Relaxed point defects in Ga3O3N (Ima2)

Each is one defect in a periodic cell, named by the atoms that it adds and removes. Nearby atoms may have rearranged, and its site needn't be the most stable one. Unless it was free, the lattice is the bulk crystal's, which may come from another functional.

One N vacancy (Ga36N11O36, charge -1), relaxed in r2SCAN:
83
Lattice="0 8.2526 -5.9079 0 -8.2526 -5.9079 -8.8397 -4.1263 -2.954" pbc="T T T"
N -7.365 -4.24 -13.221
Ga -8.817 -4.133 -11.955
Ga -5.914 -4.134 -11.954
O -8.783 -6.189 -11.836
O -5.824 -2.077 -11.833
O -3.013 -2.087 -11.825
Ga -1.467 -0.954 -11.775
Ga -7.366 -0.94 -11.767
O -7.366 -4.276 -10.58
Ga -7.366 -6.209 -10.385
O -4.414 -4.027 -10.44
Ga -4.417 -2.015 -10.373
Ga -7.366 2.01 -10.361
N -7.366 -8.132 -10.218
N -4.382 -0.091 -10.233
N -7.366 0.096 -10.217
N -1.462 0.105 -10.23
Ga -5.89 -8.229 -8.962
Ga -5.873 -0.007 -8.994
Ga -2.931 -0.01 -8.974
O -2.877 -6.212 -8.872
O -5.734 -1.961 -8.891
O -2.996 -2.046 -8.855
O -8.782 2.021 -8.859
O -5.95 2.021 -8.859
O -2.879 2.04 -8.872
O -0.068 2.049 -8.879
O -8.747 -6.184 -8.821
O -5.984 -6.184 -8.821
Ga -4.432 -5.063 -8.825
Ga -7.365 -3.255 -8.757
Ga -1.474 -3.179 -8.818
Ga -4.425 3.172 -8.821
O -4.398 -8.349 -7.487
O -7.365 -8.134 -7.472
O -4.394 -0.093 -7.466
O -7.366 0.1 -7.482
O -1.478 0.099 -7.487
Ga -1.454 -6.157 -7.432
Ga -4.438 -2.098 -7.438
Ga -7.366 2.09 -7.429
Ga -1.474 2.111 -7.419
Ga -7.366 -6.079 -7.343
N -1.486 -4.225 -7.265
N -4.49 -4.032 -7.26
N -1.509 4.035 -7.278
N -4.43 4.231 -7.276
Ga -8.723 -4.174 -6.057
Ga -6.005 -4.174 -6.052
Ga -2.981 -4.134 -6.026
Ga -0.001 -4.103 -6.008
Ga -2.961 4.116 -6.02
Ga -0.019 4.118 -6.039
Ga -4.372 -7.317 -5.864
O -8.817 -6.22 -5.871
O -5.914 -6.219 -5.871
O -2.859 -6.158 -5.922
O -0.064 -6.138 -5.91
O -5.86 -2.112 -5.92
O -3.014 -2.086 -5.918
Ga -7.366 -0.93 -5.868
Ga -1.459 -0.937 -5.871
Ga -4.417 0.948 -5.864
O -5.948 2.064 -5.928
O -2.895 2.08 -5.901
O -0.157 2.164 -5.937
Ga -1.469 -6.221 -4.467
O -7.365 -4.236 -4.464
O -1.494 -4.223 -4.533
O -4.431 -4.027 -4.53
Ga -4.436 -2.03 -4.478
Ga -1.453 2.028 -4.484
O -1.496 4.033 -4.512
N -4.404 -0.098 -4.311
N -1.402 0.093 -4.307
Ga -2.91 -0.008 -3.071
O -5.826 -2.012 -2.956
O -3.033 -2.032 -2.968
O -0.031 2.014 -2.966
Ga -1.519 -3.191 -2.909
Ga -7.365 -3.15 -2.896
O -1.461 0.1 -1.576
Ga -4.423 -2.095 -1.513

Ga in place of one N atom (Ga37N11O36, charge -4), loosely relaxed in r2SCAN:
84
Lattice="0 8.2526 -5.9079 0 -8.2526 -5.9079 -8.8397 -4.1263 -2.954" pbc="T T T"
N -7.366 -4.228 -13.197
Ga -8.838 -4.166 -11.959
Ga -5.893 -4.166 -11.96
O -8.78 -6.222 -11.893
O -5.674 -2.081 -11.88
O -2.983 -2.082 -11.836
Ga -1.46 -0.962 -11.76
Ga -7.366 -1.342 -11.262
O -7.366 -4.429 -10.647
Ga -7.366 -6.284 -10.371
O -4.427 -3.996 -10.431
Ga -4.352 -1.999 -10.364
N -7.365 -8.196 -10.262
N -4.349 -0.08 -10.229
N -1.475 0.089 -10.231
N -7.366 0.208 -10.188
Ga -7.366 -2.812 -9.408
O -5.816 -6.283 -9.052
Ga -8.797 -8.269 -8.978
Ga -5.934 -8.269 -8.978
Ga -5.843 0.046 -8.994
Ga -2.92 -0.005 -8.944
O -2.909 2.045 -8.882
O -0.217 2.046 -8.926
O -2.9 -6.2 -8.832
Ga -4.457 -5.044 -8.809
Ga -1.457 -3.195 -8.787
O -2.927 -2.01 -8.843
O -5.578 -1.878 -8.834
O -8.809 2.017 -8.799
O -5.923 2.018 -8.799
Ga -4.432 3.164 -8.807
O -4.375 -8.341 -7.477
O -7.366 -8.2 -7.524
Ga -7.365 -4.044 -7.547
O -4.307 -0.043 -7.456
O -7.365 0.086 -7.492
O -1.464 0.13 -7.477
Ga -1.462 -6.142 -7.429
Ga -4.383 -2.081 -7.383
Ga -7.366 2.076 -7.408
Ga -1.541 2.127 -7.41
Ga -7.368 -6.312 -7.328
N -1.426 -4.248 -7.256
N -4.247 -4.008 -7.278
N -1.543 4.046 -7.275
N -4.417 4.216 -7.277
O -0.077 -2.157 -6.101
Ga -5.741 -4.242 -6.021
Ga -2.847 -4.073 -6.015
O -5.951 2.031 -5.985
Ga -2.971 4.122 -5.991
Ga -0.049 4.173 -6.04
Ga -4.347 -7.329 -5.857
O -2.834 -6.168 -5.915
O -0.068 -6.169 -5.909
O -2.991 -2.073 -5.878
O -5.736 -1.95 -5.918
Ga -7.366 -0.989 -5.913
Ga -1.434 -0.918 -5.854
O -2.965 2.116 -5.889
O -0.314 2.248 -5.88
O -5.827 -6.233 -5.762
Ga -4.434 0.931 -5.833
Ga -7.366 -6.167 -4.451
Ga -1.478 -6.24 -4.482
O -1.516 -4.215 -4.524
O -4.406 -4.025 -4.509
Ga -4.43 -2.016 -4.475
O -1.585 4.083 -4.502
Ga -1.508 2.045 -4.429
O -7.368 -4.285 -4.337
N -4.464 -0.121 -4.301
N -1.643 0.118 -4.324
Ga -0.15 -0.115 -3.065
Ga -3.044 0.052 -3.06
O -5.824 -2.043 -2.955
O -3.058 -2.042 -2.962
O -0.155 2.174 -2.964
Ga -7.366 -3.163 -2.881
Ga -1.545 -3.203 -2.903
O -0.065 -2.107 -2.807
O -1.487 0.101 -1.554
Ga -4.414 -2.113 -1.528

Ga in place of one N atom (Ga37N11O36, charge -3, atomic moments summing to 0.8 μB), loosely relaxed in r2SCAN:
84
Lattice="0 8.2526 -5.9079 0 -8.2526 -5.9079 -8.8397 -4.1263 -2.954" pbc="T T T"
N -7.366 -4.228 -13.212
Ga -8.837 -4.158 -11.961
Ga -5.895 -4.158 -11.961
O -8.783 -6.233 -11.882
O -5.653 -2.087 -11.887
O -2.975 -2.093 -11.823
Ga -1.464 -0.964 -11.747
Ga -7.366 -1.214 -11.438
O -7.366 -4.448 -10.667
Ga -7.366 -6.302 -10.38
O -4.424 -4.016 -10.42
Ga -4.357 -1.996 -10.371
N -7.366 -8.213 -10.219
N -4.359 -0.068 -10.238
N -1.482 0.082 -10.224
N -7.366 0.205 -10.175
Ga -7.366 -2.725 -9.521
Ga -5.892 -8.28 -8.973
O -5.835 -6.314 -9.006
Ga -5.843 0.045 -8.991
Ga -2.926 -0.012 -8.945
O -2.918 2.034 -8.869
O -0.239 2.039 -8.933
O -2.888 -6.211 -8.847
Ga -4.46 -5.069 -8.811
Ga -1.468 -3.191 -8.8
O -2.951 -2.027 -8.84
O -5.586 -1.878 -8.845
O -8.795 2.035 -8.813
O -5.937 2.036 -8.813
Ga -4.428 3.163 -8.793
Ga -7.365 -4.061 -7.698
O -4.369 -8.335 -7.484
O -4.335 -0.058 -7.458
O -7.365 0.076 -7.471
O -1.467 0.11 -7.466
O -7.366 -8.248 -7.423
Ga -1.49 -6.139 -7.422
Ga -4.395 -2.089 -7.398
Ga -7.366 2.076 -7.402
Ga -1.535 2.131 -7.417
Ga -7.366 -6.331 -7.339
N -1.478 -4.243 -7.267
N -4.381 -4.027 -7.254
N -1.533 4.058 -7.285
N -4.41 4.209 -7.27
O -0.057 -2.188 -6.052
Ga 0.001 -4.154 -6.019
Ga -2.913 -4.099 -6.015
O -5.949 2.019 -5.975
Ga -2.966 4.114 -5.991
Ga -0.05 4.171 -6.037
Ga -4.38 -7.308 -5.862
O -2.858 -6.157 -5.913
O -0.084 -6.165 -5.908
Ga -5.857 -4.159 -5.933
O -3.003 -2.085 -5.894
O -5.764 -2.02 -5.885
Ga -7.366 -0.985 -5.885
Ga -1.432 -0.943 -5.857
O -2.94 2.099 -5.886
O -0.306 2.248 -5.891
O -5.867 -6.18 -5.783
Ga -4.424 0.935 -5.846
Ga -1.505 -6.241 -4.469
O -1.523 -4.209 -4.53
O -4.416 -4.022 -4.501
Ga -4.401 -2.013 -4.468
O -1.556 4.068 -4.504
Ga -7.366 -6.181 -4.427
O -7.366 -4.244 -4.383
Ga -1.497 2.037 -4.444
N -4.414 -0.118 -4.313
N -1.51 0.099 -4.301
Ga -2.978 0.028 -3.061
O -5.808 -2.038 -2.954
O -3.034 -2.03 -2.959
Ga -0.035 -0.032 -2.98
Ga -1.511 -3.182 -2.908
Ga -7.366 -3.132 -2.865
O -0.128 2.106 -2.931
O -0.024 -2.054 -2.829
Ga -4.387 -2.115 -1.515
O -1.476 0.105 -1.547
